Relaxed structures: La on Cd2SeTe(001)

The contact is strained to fit the semiconductor's face, in one or more orientations, and the learned potential PET-MAD chose the terminations. DFT then relaxed each cell, with the semiconductor's middle held.

A periodic cell with two interfaces (Cd24La24Se14Te14), relaxed in r2SCAN:
76
Lattice="4.5002 4.5008 0 -9.0005 4.5008 0 -0.1214 2.2902 40.3461" pbc="T T T"
Te 0 2.25 0.846
Te -4.5 6.751 0.846
Te 0 6.751 0.846
Cd -4.5 4.501 2.538
Cd 0 4.501 2.538
Cd -4.5 9.002 2.538
Se -6.75 4.501 4.008
Se -2.25 4.501 4.008
Se 2.25 4.501 4.008
Cd -2.25 2.25 5.478
Cd -6.75 6.751 5.478
Cd -2.25 6.751 5.478
Te 0.002 2.436 7.191
Te -4.499 6.587 7.155
Te -0.02 6.883 7.214
Cd -4.293 9.066 8.748
Cd -4.783 4.481 9.469
La -0.146 4.689 9.533
Cd -6.405 7.2 9.668
Cd -2.586 7.475 10.402
Se -2.468 2.747 10.582
La 3.536 5.013 11.903
Cd -5.201 6.197 12.13
Cd -2.534 5.15 12.214
Se 0.658 4.208 12.356
Se -7.209 4.395 12.888
La -0.08 7.196 12.868
La 1.561 2.507 14.66
La -3.386 6.954 15.049
Te 3.481 5.108 15.312
Te -0.43 5.438 15.659
Te -5.556 4.735 16.242
La -2.57 3.257 16.67
La 1.542 4.693 18.177
La -3.807 9.606 18.161
La -1.528 6.617 18.537
La -5.076 6.439 19.003
La -3.65 3.415 20.286
La -0.464 3.479 20.386
La -2.81 8.217 21.395
La 3.125 4.985 21.572
La -0.677 5.71 22.708
La -6.875 6.884 22.778
La -4.262 4.97 23.109
La -1.49 2.39 23.906
La -3.25 8.495 25.151
Te -0.143 7.078 25.578
Te -5.549 6.317 25.772
La 1.56 4.379 25.959
La -2.733 5.052 26.905
Cd -0.85 2.407 27.145
Se -2.574 7.675 28.229
La -7.085 6.068 28.724
Se -5.99 8.957 28.776
La 0.575 6.427 28.911
Se -4.334 4.776 29.506
Cd -1.459 4.153 30.156
La -4.185 7.322 30.769
Se 1.643 6.592 31.719
Se -7.01 6.676 31.672
Cd -1.12 6.561 31.944
Cd -2.437 4.384 33.111
Cd -2.294 8.827 33.09
Cd 2.106 4.38 33.207
Te -4.622 4.541 34.868
Te -0.121 4.541 34.868
Te -4.622 9.041 34.868
Cd -0.121 2.29 36.56
Cd -4.622 6.791 36.56
Cd -0.121 6.791 36.56
Se -6.872 6.791 38.03
Se -2.371 6.791 38.03
Se 2.129 6.791 38.03
Cd -2.371 4.541 39.5
Cd 2.129 4.541 39.5
Cd -2.371 9.041 39.5
